Relaxed structures: Im-3 IrP3(110) on Fd-3m Ge(110)

1 cell of IrP3(110) on 2 of Ge(110), with [1-11] along [1-1-2]; the film is strained by −0.2% and −0.2% in the plane and +0.2% along its normal. The learned potential PET-MAD placed the film on the substrate, for up to three pairs of terminations. DFT then relaxed up to 6 Å on each side of the interface, with the rest of the substrate held and the rest of the film rigid, and the same atoms of each slab alone.

The interface (44 Ge, 4 H, 16 Ir and 48 P atoms), relaxed in r2SCAN+rVV10:
112
Lattice="4.0008 5.658 0 -4.0008 5.658 0 0 0 60.48" pbc="T T F"
H 0.011 1.942 7.886
H -1.999 5.136 7.882
H 2.002 5.136 7.882
H 0.011 7.6 7.886
Ge 0.004 2.852 9.128
Ge -1.997 4.229 9.128
Ge 2.004 4.229 9.128
Ge 0.004 8.509 9.128
Ge 0.004 1.418 11.099
Ge -1.997 5.659 11.1
Ge 2.004 5.659 11.1
Ge 0.004 7.076 11.099
Ge 0.002 2.829 13.102
Ge -1.998 4.246 13.101
Ge 2.003 4.246 13.101
Ge 0.002 8.487 13.102
Ge 0 1.414 15.102
Ge -2 5.658 15.102
Ge 2 5.658 15.102
Ge 0 7.073 15.102
Ge 0 2.829 17.103
Ge -2 4.244 17.103
Ge 2 4.244 17.103
Ge 0 8.487 17.103
Ge 0 1.414 19.103
Ge -2 5.658 19.103
Ge 2 5.658 19.103
Ge 0 7.073 19.103
Ge 0 2.829 21.104
Ge -2 4.244 21.104
Ge 2 4.244 21.104
Ge 0 8.487 21.104
Ge 0 1.414 23.104
Ge -2 5.658 23.104
Ge 2 5.658 23.104
Ge 0 7.073 23.104
Ge -0.003 2.833 25.094
Ge 2.027 4.181 25.066
Ge -1.986 4.268 25.123
Ge 0.041 8.476 25.107
Ge 2.004 5.626 27.002
Ge -0.011 1.361 27.053
Ge -1.967 5.678 27.134
Ge 0.071 7.093 27.127
Ge -0.066 2.931 28.926
Ge -2.017 4.339 29.21
Ge 1.782 4.636 29.206
Ge 0.296 8.136 29.373
Ir -1.936 8.22 30.354
P 0.893 6.162 30.744
P -1.423 6.021 30.859
P -0.003 2.629 31.445
P 1.048 9.035 32.26
P -1.167 9.073 32.279
P -0.114 1.011 32.956
Ir -2.124 5.421 33.037
Ir 1.881 5.471 32.987
P -0.115 4.265 33.062
P -1.235 7.42 33.87
P 0.985 7.439 33.859
P -0.13 2.666 34.627
P 2.689 4.672 35.04
P -2.97 4.659 35.064
Ir -2.133 8.278 35.855
Ir 1.87 8.275 35.866
P -2.963 6.227 36.646
P 2.7 6.243 36.651
P -0.136 8.24 37.083
P -1.242 3.449 37.869
P 0.985 3.438 37.872
Ir -2.136 5.449 38.699
Ir 1.863 5.449 38.697
P -0.138 6.666 38.66
P -0.133 9.889 38.735
P -1.256 1.8 39.522
P 0.972 1.791 39.531
P -0.135 8.319 40.315
P 1.028 4.657 40.745
P -1.31 4.669 40.752
Ir -2.135 8.278 41.539
Ir 1.864 8.279 41.538
P -1.301 6.242 42.331
P 1.038 6.227 42.326
P -0.135 2.582 42.764
P -1.242 9.107 43.549
P 0.985 9.096 43.552
P -0.138 1.008 44.34
P -0.133 4.231 44.415
Ir -2.138 5.449 44.377
Ir 1.864 5.449 44.379
P 0.972 7.449 45.211
P -1.256 7.458 45.203
P -0.134 2.661 45.995
P -2.973 4.657 46.425
P 2.691 4.669 46.432
Ir -2.137 8.279 47.218
Ir 1.866 8.278 47.219
P -2.962 6.234 48.03
P 2.696 6.231 48.032
P -0.133 8.219 48.462
P -1.272 3.492 49.202
P 0.963 3.483 49.15
P -0.103 6.618 50.022
Ir 1.881 5.392 50.059
Ir -2.115 5.465 50.097
P -0.111 9.836 50.156
P -1.229 1.765 50.811
P 0.974 1.995 50.822
P -0.091 8.183 51.698
P 0.952 4.136 52.017
P -1.193 4.568 52.092
Ir 1.945 8.262 52.63

The strained slab of Im-3 IrP3(110) alone (16 Ir and 48 P atoms), relaxed in r2SCAN+rVV10:
64
Lattice="4.0008 5.658 0 -4.0008 5.658 0 0 0 35.84" pbc="T T F"
Ir -2.051 8.227 6.809
P -1.158 6.239 7.306
P 1.03 6.699 7.424
P -0.059 2.654 7.761
P 1.029 8.828 8.627
P -1.188 9.05 8.625
P -0.082 1.009 9.298
Ir -2.087 5.369 9.349
P -0.069 4.196 9.429
Ir 1.921 5.43 9.379
P -1.245 7.343 10.238
P 0.995 7.346 10.303
P -0.095 2.608 11.005
P -2.929 4.593 11.419
P 2.744 4.6 11.43
Ir -2.098 8.202 12.238
Ir 1.905 8.208 12.255
P -2.921 6.157 13.027
P 2.742 6.172 13.032
P -0.093 8.17 13.465
P -1.2 3.378 14.25
P 1.027 3.368 14.254
P -0.096 6.595 15.042
Ir -2.095 5.379 15.081
Ir 1.905 5.379 15.078
P -0.091 9.819 15.117
P -1.214 1.729 15.904
P 1.014 1.72 15.912
P -0.093 8.248 16.696
P -1.268 4.598 17.133
P 1.07 4.586 17.126
Ir -2.093 8.208 17.92
Ir 1.906 8.208 17.919
P -1.259 6.172 18.712
P 1.08 6.157 18.708
P -0.094 2.512 19.145
P -1.2 9.036 19.93
P 1.027 9.025 19.934
P -0.096 0.937 20.722
P -0.091 4.161 20.797
Ir -2.096 5.379 20.759
Ir 1.906 5.379 20.761
P -1.214 7.387 21.584
P 1.014 7.378 21.592
P -0.093 2.59 22.376
P -2.931 4.586 22.806
P 2.733 4.598 22.814
Ir -2.095 8.208 23.599
Ir 1.908 8.208 23.6
P -2.92 6.164 24.412
P 2.738 6.161 24.413
P -0.091 8.148 24.843
P 1.005 3.413 25.532
P -1.23 3.421 25.583
Ir 1.923 5.321 26.44
P -0.061 6.547 26.403
Ir -2.073 5.394 26.479
P -0.069 9.765 26.537
P -1.187 1.695 27.192
P 1.016 1.924 27.204
P -0.049 8.112 28.079
P 0.994 4.065 28.398
P -1.151 4.497 28.474
Ir 1.987 8.192 29.011
